Relaxed structures: P21/m ZrTe3(001) on P41212 SiO2(100)

3 cells of ZrTe3(001) on 2 of SiO2(100), with [1-10] along [001]; the film is strained by +1.3% and −4.9% in the plane and +0.9% along its normal. The learned potential PET-MAD placed the film on the substrate, for up to three pairs of terminations. DFT then relaxed up to 6 Å on each side of the interface, with the rest of the substrate held and the rest of the film rigid, and the same atoms of each slab alone.

The interface (64 O, 32 Si, 36 Te and 12 Zr atoms), relaxed in r2SCAN+rVV10:
144
Lattice="0 6.8552 0 -9.9073 0 0 0 0 51.2" pbc="T T F"
O -8.771 3.572 6.821
O -3.817 3.572 6.821
O -9.279 6.293 7.3
O -4.325 6.293 7.3
O -6.868 5.474 7.38
O -1.915 5.474 7.38
Si -8.415 4.84 7.583
Si -3.462 4.84 7.583
Si -5.82 6.593 7.625
Si -0.867 6.593 7.625
O -6.242 1.179 8.091
O -1.288 1.179 8.091
O -8.565 4.765 9.24
O -3.611 4.765 9.24
Si -6.471 1.758 9.616
Si -1.517 1.758 9.616
O -8.001 2.177 9.813
O -3.048 2.177 9.813
O -5.515 3.012 9.9
O -0.561 3.012 9.9
Si -8.929 3.47 10.122
Si -3.975 3.47 10.122
O -6.112 0.462 10.525
O -1.158 0.462 10.525
O -8.733 3.877 11.672
O -3.779 3.877 11.672
Si -5.918 0 12.068
Si -0.964 0 12.068
O -9.338 6.405 12.278
O -4.385 6.405 12.278
O -6.862 5.591 12.406
O -1.908 5.591 12.406
Si -8.395 5.141 12.616
Si -3.441 5.141 12.616
O -6.256 1.264 13.011
O -1.303 1.264 13.011
O -8.605 4.691 14.149
O -3.651 4.691 14.149
Si -6.466 1.714 14.544
Si -1.513 1.714 14.544
O -7.999 2.164 14.754
O -3.046 2.164 14.754
O -5.523 2.978 14.883
O -0.569 2.978 14.883
Si -8.943 3.428 15.092
Si -3.989 3.428 15.092
O -6.128 0.45 15.488
O -1.174 0.45 15.488
O -8.733 3.877 16.626
O -3.779 3.877 16.626
Si -5.918 0 17.021
Si -0.964 0 17.021
O -9.338 6.405 17.231
O -4.385 6.405 17.231
O -6.862 5.591 17.359
O -1.908 5.591 17.359
Si -8.395 5.141 17.569
Si -3.441 5.141 17.569
O -6.256 1.264 17.965
O -1.303 1.264 17.965
O -8.605 4.691 19.103
O -3.651 4.691 19.103
Si -6.466 1.714 19.498
Si -1.513 1.714 19.498
O -7.999 2.164 19.708
O -3.046 2.164 19.708
O -5.523 2.978 19.836
O -0.569 2.978 19.836
Si -8.943 3.428 20.046
Si -3.989 3.428 20.046
O -1.125 0.385 20.327
O -6.125 0.427 20.413
O -8.758 3.889 21.589
O -3.807 3.88 21.591
Si -5.922 6.827 21.944
Si -0.968 6.851 21.884
O -1.879 5.558 22.208
O -9.335 6.446 22.18
O -4.378 6.418 22.168
O -6.859 5.559 22.289
Si -8.407 5.169 22.513
Si -3.409 5.168 22.483
O -1.462 1.309 22.666
O -6.328 1.222 22.872
O -8.612 4.726 24.072
O -3.57 4.76 24.054
Si -1.588 1.632 24.261
Si -6.497 1.794 24.363
O -0.721 3.042 24.428
O -5.639 3.192 24.43
O -3.153 2.142 24.487
O -8.065 2.182 24.58
Si -4.077 3.411 24.745
Si -9.115 3.378 24.782
O -1.12 0.462 25.172
O -5.955 0.778 25.478
Te -4.136 3.642 27.319
Te -9.208 3.644 27.366
Te -5.918 1.349 27.545
Te -7.504 5.912 27.475
Te -2.63 5.951 27.45
Te -0.898 1.355 27.661
Zr -5.091 5.919 29.128
Zr -8.366 1.303 29.162
Zr -1.748 3.659 29.177
Te -6.7 3.597 30.319
Te -3.427 1.354 30.35
Te -0.091 5.894 30.356
Te -6.714 0.173 31.347
Te -0.107 2.497 31.347
Te -3.447 4.754 31.314
Zr -1.768 0.187 32.54
Zr -5.071 2.472 32.54
Zr -8.373 4.757 32.54
Te -4.229 0.174 34.179
Te -7.532 2.459 34.179
Te -0.927 4.744 34.179
Te -9.244 0.15 34.282
Te -2.639 2.436 34.282
Te -5.941 4.721 34.282
Te -6.711 0.136 37.572
Te -0.106 2.42 37.572
Te -3.409 4.706 37.572
Te -1.848 0.129 37.678
Te -5.15 2.414 37.678
Te -8.453 4.699 37.678
Zr -4.301 0.111 39.316
Zr -7.603 2.396 39.316
Zr -0.998 4.681 39.316
Te -9.251 0.113 40.53
Te -2.646 2.398 40.53
Te -5.948 4.683 40.53
Te -5.957 1.244 41.522
Te -9.259 3.529 41.522
Te -2.654 5.814 41.522
Zr -1 1.251 42.746
Zr -4.303 3.536 42.746
Zr -7.605 5.821 42.746
Te -3.462 1.221 44.355
Te -6.764 3.506 44.355
Te -0.16 5.791 44.355
Te -8.488 1.224 44.471
Te -1.883 3.509 44.471
Te -5.186 5.794 44.471

The strained slab of P21/m ZrTe3(001) alone (36 Te and 12 Zr atoms), relaxed in r2SCAN+rVV10:
48
Lattice="0 6.8552 0 -9.9073 0 0 0 0 30.24" pbc="T T F"
Te -0.877 1.26 6.467
Te -4.18 3.545 6.467
Te -7.482 5.83 6.467
Te -5.949 1.273 6.764
Te -9.251 3.558 6.764
Te -2.647 5.843 6.764
Zr -8.419 1.209 8.332
Zr -1.814 3.494 8.332
Zr -5.117 5.779 8.332
Te -3.464 1.218 9.544
Te -6.767 3.503 9.544
Te -0.162 5.788 9.544
Te -6.772 0.062 10.52
Te -0.167 2.347 10.52
Te -3.469 4.632 10.52
Zr -1.818 0.071 11.733
Zr -5.12 2.357 11.733
Zr -8.423 4.642 11.733
Te -4.279 0.059 13.372
Te -7.582 2.344 13.372
Te -0.977 4.629 13.372
Te -9.293 0.035 13.476
Te -2.689 2.32 13.476
Te -5.991 4.605 13.476
Te -6.761 0.02 16.765
Te -0.156 2.305 16.765
Te -3.459 4.59 16.765
Te -1.898 0.014 16.871
Te -5.2 2.299 16.871
Te -8.502 4.584 16.871
Zr -7.653 2.281 18.509
Zr -1.048 4.566 18.509
Zr -4.35 6.851 18.509
Te -2.696 2.283 19.723
Te -5.998 4.568 19.723
Te -9.3 6.853 19.723
Te -6.007 1.129 20.715
Te -9.309 3.414 20.715
Te -2.704 5.699 20.715
Zr -1.05 1.135 21.939
Zr -4.352 3.421 21.939
Zr -7.655 5.706 21.939
Te -3.512 1.105 23.548
Te -6.814 3.39 23.548
Te -0.209 5.675 23.548
Te -8.538 1.108 23.664
Te -1.933 3.393 23.664
Te -5.235 5.678 23.664

The interface (64 O, 32 Si, 36 Te and 12 Zr atoms), relaxed in r2SCAN+rVV10:
144
Lattice="0 6.8552 0 -9.9073 0 0 0 0 51.84" pbc="T T F"
O -6.232 0.324 6.748
O -1.278 0.324 6.748
Si -5.951 0.175 8.225
Si -0.997 0.175 8.225
O -9.335 6.581 8.695
O -4.381 6.581 8.695
O -6.78 5.717 9.008
O -1.826 5.717 9.008
O -6.258 1.395 9.295
O -1.304 1.395 9.295
Si -8.303 5.606 9.3
Si -3.35 5.606 9.3
O -8.747 4.533 10.348
O -3.793 4.533 10.348
Si -6.527 1.703 10.833
Si -1.573 1.703 10.833
O -8.092 2.079 11.068
O -3.138 2.079 11.068
O -5.633 2.967 11.313
O -0.68 2.967 11.313
Si -9.031 3.332 11.424
Si -4.078 3.332 11.424
O -6.164 0.414 11.747
O -1.21 0.414 11.747
O -8.733 3.877 12.898
O -3.779 3.877 12.898
Si -5.918 0 13.293
Si -0.964 0 13.293
O -9.338 6.405 13.504
O -4.385 6.405 13.504
O -6.862 5.591 13.632
O -1.908 5.591 13.632
Si -8.395 5.141 13.842
Si -3.441 5.141 13.842
O -6.256 1.264 14.237
O -1.303 1.264 14.237
O -8.605 4.691 15.375
O -3.651 4.691 15.375
Si -6.466 1.714 15.77
Si -1.513 1.714 15.77
O -7.999 2.164 15.98
O -3.046 2.164 15.98
O -5.523 2.978 16.108
O -0.569 2.978 16.108
Si -8.943 3.428 16.319
Si -3.989 3.428 16.319
O -6.128 0.45 16.714
O -1.174 0.45 16.714
O -8.733 3.877 17.852
O -3.779 3.877 17.852
Si -5.918 0 18.247
Si -0.964 0 18.247
O -9.338 6.405 18.457
O -4.385 6.405 18.457
O -6.862 5.591 18.585
O -1.908 5.591 18.585
Si -8.395 5.141 18.795
Si -3.441 5.141 18.795
O -6.256 1.264 19.191
O -1.303 1.264 19.191
O -8.605 4.691 20.328
O -3.651 4.691 20.328
Si -6.466 1.714 20.724
Si -1.513 1.714 20.724
O -7.999 2.164 20.934
O -3.046 2.164 20.934
O -5.523 2.978 21.062
O -0.569 2.978 21.062
Si -8.943 3.428 21.272
Si -3.989 3.428 21.272
O -6.101 0.575 21.799
O -1.188 0.556 21.797
O -3.772 3.808 22.815
O -8.684 3.884 22.777
O -4.13 6.375 23.127
O -9.152 6.447 23.199
Si -0.842 6.694 23.195
Si -5.692 6.767 23.209
O -1.695 5.322 23.254
O -6.658 5.479 23.35
Si -3.257 5.106 23.617
Si -8.218 5.19 23.596
O -1.268 0.604 24.562
O -5.864 0.784 24.561
O -7.947 2.201 25.001
O -0.536 3.015 25.12
O -8.485 4.799 25.135
O -3.493 4.874 25.202
O -3.113 2.31 25.254
O -5.533 3.272 25.362
Si -6.438 1.944 25.512
Si -1.599 1.86 25.499
Si -8.937 3.33 25.626
Si -4.019 3.511 25.916
O -8.799 3.244 27.205
O -3.937 3.484 27.503
Te -1.112 4.932 27.766
Te -8.781 6.509 27.862
Te -3.644 6.85 27.989
Te -6.556 1.671 28.073
Te -1.5 1.871 28.09
Te -5.746 4.929 28.993
Zr -8.385 3.913 29.052
Zr -4.132 2.435 29.426
Zr -1.054 6.593 29.964
Te -5.74 0.099 30.982
Te -9.319 1.961 30.987
Te -2.639 4.413 31.009
Te -9.127 5.391 31.825
Te -2.706 1.07 31.926
Te -6.015 3.232 31.879
Zr -7.592 0.948 33.155
Zr -0.987 3.233 33.155
Zr -4.289 5.519 33.155
Te -5.131 0.961 34.794
Te -8.433 3.246 34.794
Te -1.828 5.531 34.794
Te -0.116 0.985 34.898
Te -3.419 3.27 34.898
Te -6.721 5.555 34.898
Te -2.649 1 38.188
Te -5.951 3.285 38.188
Te -9.254 5.57 38.188
Te -7.512 1.006 38.293
Te -0.907 3.291 38.293
Te -4.21 5.576 38.293
Zr -5.06 1.024 39.932
Zr -8.362 3.309 39.932
Zr -1.757 5.594 39.932
Te -0.109 1.022 41.145
Te -3.412 3.307 41.145
Te -6.714 5.592 41.145
Te -6.706 2.176 42.137
Te -0.101 4.461 42.137
Te -3.403 6.746 42.137
Zr -1.755 2.169 43.362
Zr -5.058 4.454 43.362
Zr -8.36 6.739 43.362
Te -9.201 2.2 44.97
Te -2.596 4.485 44.97
Te -5.898 6.77 44.97
Te -4.175 2.197 45.087
Te -7.477 4.482 45.087
Te -0.872 6.767 45.087
